Relaxed structures: P63mc ZnO(11-20) on P21 HfZrO4(10-2) [ferroelectric hafnia (210)]

2 cells of ZnO(11-20) on 1 of HfZrO4(10-2), with [0001] along [010]; the film is strained by +1.5% and −2.7% in the plane and +0.6% along its normal. The learned potential PET-MAD placed the film on the substrate, for up to three pairs of terminations. DFT then relaxed up to 6 Å on each side of the interface, with the rest of the substrate held and the rest of the film rigid, and the same atoms of each slab alone.

The interface (16 Hf, 120 O, 56 Zn and 16 Zr atoms), relaxed in r2SCAN+rVV10:
208
Lattice="5.0603 0 0 0 11.3616 0 0 0 53.76" pbc="T T F"
O 1.368 4.872 6.561
O 1.587 10.679 6.604
Zr 2.374 6.415 7.238
Hf 0.441 0.662 7.429
O 1.16 8.015 7.383
O 1.599 2.275 7.553
O 4.154 2.334 7.632
O 3.64 8.148 7.552
Zr 0.257 3.958 7.99
O 4.137 5.685 7.952
Hf 2.388 9.625 8.112
O 4.069 10.917 8.3
Hf 4.942 7.504 8.974
O 1.514 0.152 9.111
O 1.582 6.122 9.063
Zr 2.731 2.023 9.25
O 1.373 3.62 9.697
O 1.186 8.995 9.799
O 3.886 3.712 9.894
O 3.704 9.056 9.993
O 4.38 1.262 10.313
Zr 4.965 10.682 10.35
Hf 2.571 5.185 10.649
O 4.27 6.402 10.604
O 1.856 1.8 11.345
Hf 0.066 2.923 11.402
O 1.8 6.89 11.689
Zr 2.492 8.789 11.683
O 1.254 10.521 12.009
O 1.252 4.476 12.173
O 3.782 10.608 12.156
O 3.784 4.562 12.319
Zr 5.04 6.275 12.637
O 4.362 8.197 12.607
Hf 2.516 0.738 12.938
O 4.335 1.874 12.935
O 1.805 8.74 13.721
Hf 5.046 9.876 13.717
O 1.832 2.416 14.049
Zr 2.51 4.338 14.018
O 1.254 6.051 14.336
O 1.252 0.006 14.5
O 3.782 6.138 14.483
O 3.784 0.092 14.646
O 4.362 3.728 14.934
Zr 5.04 1.806 14.965
Hf 2.516 7.629 15.265
O 4.335 8.765 15.262
O 1.805 4.27 16.048
Hf 5.046 5.406 16.045
Zr 2.51 11.23 16.346
O 1.832 9.308 16.376
O 1.254 1.581 16.664
O 3.782 1.668 16.81
O 1.252 6.898 16.827
O 3.784 6.984 16.974
Zr 5.04 8.697 17.292
O 4.362 10.619 17.261
Hf 2.516 3.16 17.593
O 4.335 4.296 17.59
Hf 5.046 0.936 18.372
O 1.805 11.162 18.375
O 1.832 4.838 18.703
Zr 2.51 6.76 18.673
O 1.254 8.473 18.991
O 3.782 8.56 19.137
O 1.252 2.428 19.154
O 3.78 2.495 19.296
Zr 5.026 4.228 19.622
O 4.363 6.152 19.599
Hf 2.511 10.034 19.919
O 4.342 11.201 19.929
O 1.784 6.658 20.69
Hf 0.009 7.811 20.704
O 1.867 0.372 21.046
Zr 2.499 2.319 20.998
O 1.212 3.992 21.397
O 3.737 4.098 21.374
O 1.268 9.347 21.488
O 3.811 9.371 21.556
Zr 0.008 11.099 21.869
O 4.274 1.695 21.959
Hf 2.474 5.554 22.318
O 4.16 6.908 22.306
O 1.673 2.068 23.066
Hf 4.992 3.355 23.065
O 1.633 7.26 23.297
Zr 2.744 9.043 23.323
O 3.93 10.905 23.498
O 3.812 4.903 23.736
O 1.264 4.794 23.991
Zr 5.003 6.497 24.235
O 1.563 10.443 24.225
Hf 2.753 0.961 24.327
O 4.172 2.338 24.629
O 3.911 8.214 24.732
Zn 2.067 5.262 25.868
O 1.536 1.362 26.023
O 1.121 7.088 26.078
O 3.916 5.682 26.161
Zn 1.69 10.666 26.172
O 3.669 11.236 26.207
Zn 4.714 1.554 26.326
Zn 4.271 7.555 26.554
O 1.421 4.326 27.509
Zn 2.018 2.449 27.625
Zn 4.506 4.496 27.579
Zn 1.694 8.03 27.697
Zn 4.22 10.23 27.739
O 3.963 2.612 27.756
O 1.123 9.937 27.797
O 3.6 8.388 28.058
Zn 1.863 5.233 29.229
O 1.334 1.548 29.264
O 3.836 5.306 29.286
Zn 1.813 11.005 29.346
Zn 4.419 1.609 29.374
O 1.228 7.107 29.357
O 3.779 11.12 29.418
Zn 4.325 7.177 29.456
Zn 1.847 2.466 30.947
O 1.301 4.355 30.909
Zn 4.383 4.384 30.933
Zn 1.806 8.136 30.939
O 1.263 10.024 30.946
Zn 4.35 10.047 30.947
O 3.817 2.51 30.989
O 3.773 8.181 31.017
O 1.276 1.505 32.574
Zn 4.364 1.508 32.573
Zn 1.833 5.301 32.574
O 3.808 5.304 32.573
O 1.276 7.186 32.574
Zn 4.364 7.189 32.573
Zn 1.833 10.981 32.574
O 3.808 10.985 32.573
Zn 1.833 2.46 34.199
O 3.808 2.463 34.198
O 1.276 4.345 34.199
Zn 4.364 4.348 34.199
Zn 1.833 8.141 34.199
O 3.808 8.144 34.198
O 1.276 10.026 34.199
Zn 4.364 10.029 34.199
O 1.276 1.505 35.825
Zn 4.364 1.508 35.824
Zn 1.833 5.301 35.824
O 3.808 5.304 35.824
O 1.276 7.186 35.825
Zn 4.364 7.189 35.824
Zn 1.833 10.981 35.824
O 3.808 10.985 35.824
Zn 1.833 2.46 37.449
O 3.808 2.463 37.449
O 1.276 4.345 37.45
Zn 4.364 4.348 37.449
Zn 1.833 8.141 37.449
O 3.808 8.144 37.449
O 1.276 10.026 37.45
Zn 4.364 10.029 37.449
O 1.276 1.505 39.075
Zn 4.364 1.508 39.074
Zn 1.833 5.301 39.075
O 3.808 5.304 39.074
O 1.276 7.186 39.075
Zn 4.364 7.189 39.074
Zn 1.833 10.981 39.075
O 3.808 10.985 39.074
Zn 1.833 2.46 40.7
O 3.808 2.463 40.699
O 1.276 4.345 40.7
Zn 4.364 4.348 40.7
Zn 1.833 8.141 40.7
O 3.808 8.144 40.699
O 1.276 10.026 40.7
Zn 4.364 10.029 40.7
O 1.276 1.505 42.326
Zn 4.364 1.508 42.325
Zn 1.833 5.301 42.325
O 3.808 5.304 42.325
O 1.276 7.186 42.326
Zn 4.364 7.189 42.325
Zn 1.833 10.981 42.325
O 3.808 10.985 42.325
Zn 1.842 2.477 43.923
Zn 4.372 4.332 43.924
Zn 1.842 8.158 43.923
Zn 4.372 10.013 43.924
O 3.817 2.45 43.956
O 1.287 4.361 43.957
O 3.817 8.131 43.956
O 1.287 10.042 43.957
O 1.273 1.528 45.56
Zn 4.366 1.475 45.616
Zn 1.835 5.338 45.614
O 3.804 5.287 45.558
O 1.273 7.209 45.56
Zn 4.366 7.156 45.616
Zn 1.835 11.019 45.614
O 3.804 10.967 45.558
Zn 1.96 2.681 46.95
Zn 4.493 4.136 46.952
Zn 1.96 8.362 46.95
Zn 4.493 9.817 46.952
O 3.791 2.422 47.199
O 1.262 4.398 47.201
O 3.791 8.102 47.199
O 1.262 10.079 47.201

The strained slab of P63mc ZnO(11-20) alone (56 O and 56 Zn atoms), relaxed in r2SCAN+rVV10:
112
Lattice="5.0603 0 0 0 11.3616 0 0 0 34.56" pbc="T T F"
O 1.25 1.552 6.72
O 3.783 5.256 6.72
O 1.252 7.233 6.719
O 3.782 10.938 6.72
Zn 4.481 1.291 6.973
Zn 1.952 5.518 6.97
Zn 4.482 6.971 6.974
Zn 1.951 11.199 6.971
Zn 1.824 2.495 8.304
Zn 4.354 4.313 8.304
Zn 1.823 8.176 8.304
Zn 4.354 9.993 8.304
O 3.794 2.443 8.365
O 1.262 4.366 8.361
O 3.792 8.124 8.365
O 1.262 10.047 8.361
O 1.276 1.518 9.96
Zn 4.359 1.49 10
Zn 1.829 5.314 9.999
O 3.805 5.289 9.962
O 1.276 7.198 9.961
Zn 4.359 7.171 10
Zn 1.829 10.995 9.999
O 3.805 10.97 9.962
Zn 1.822 2.459 11.589
O 3.799 2.464 11.6
O 1.269 4.341 11.599
Zn 4.353 4.344 11.588
Zn 1.822 8.14 11.589
O 3.799 8.144 11.6
O 1.269 10.022 11.599
Zn 4.353 10.024 11.588
O 1.271 1.502 13.213
Zn 4.358 1.505 13.213
Zn 1.828 5.298 13.213
O 3.802 5.301 13.213
O 1.271 7.183 13.213
Zn 4.358 7.186 13.213
Zn 1.828 10.978 13.213
O 3.802 10.982 13.213
Zn 1.828 2.457 14.838
O 3.802 2.46 14.838
O 1.271 4.342 14.839
Zn 4.358 4.345 14.838
Zn 1.828 8.138 14.838
O 3.802 8.141 14.838
O 1.271 10.023 14.839
Zn 4.358 10.026 14.838
O 1.271 1.502 16.464
Zn 4.358 1.505 16.463
Zn 1.828 5.298 16.464
O 3.802 5.301 16.463
O 1.271 7.183 16.464
Zn 4.358 7.186 16.463
Zn 1.828 10.978 16.464
O 3.802 10.982 16.463
Zn 1.828 2.457 18.089
O 3.802 2.46 18.088
O 1.271 4.342 18.09
Zn 4.358 4.345 18.089
Zn 1.828 8.138 18.089
O 3.802 8.141 18.088
O 1.271 10.023 18.09
Zn 4.358 10.026 18.089
O 1.271 1.502 19.715
Zn 4.358 1.505 19.714
Zn 1.828 5.298 19.715
O 3.802 5.301 19.714
O 1.271 7.183 19.715
Zn 4.358 7.186 19.714
Zn 1.828 10.978 19.715
O 3.802 10.982 19.714
Zn 1.828 2.457 21.34
O 3.802 2.46 21.339
O 1.271 4.342 21.34
Zn 4.358 4.345 21.34
Zn 1.828 8.138 21.34
O 3.802 8.141 21.339
O 1.271 10.023 21.34
Zn 4.358 10.026 21.34
O 1.271 1.502 22.965
Zn 4.358 1.505 22.965
Zn 1.828 5.298 22.965
O 3.802 5.301 22.964
O 1.271 7.183 22.965
Zn 4.358 7.186 22.965
Zn 1.828 10.978 22.965
O 3.802 10.982 22.964
O 3.812 2.447 24.595
Zn 1.837 2.474 24.563
Zn 4.367 4.33 24.563
O 1.282 4.358 24.597
O 3.812 8.128 24.595
Zn 1.837 8.155 24.563
O 1.282 10.039 24.597
Zn 4.367 10.01 24.563
O 1.268 1.525 26.2
O 3.799 5.284 26.198
O 1.268 7.206 26.2
O 3.799 10.964 26.198
Zn 4.36 1.472 26.256
Zn 1.83 5.335 26.254
Zn 4.36 7.153 26.256
Zn 1.83 11.016 26.254
Zn 1.955 2.678 27.59
Zn 4.487 4.133 27.591
Zn 1.955 8.359 27.59
Zn 4.487 9.814 27.591
O 3.786 2.419 27.839
O 1.257 4.395 27.841
O 3.786 8.1 27.839
O 1.257 10.076 27.841
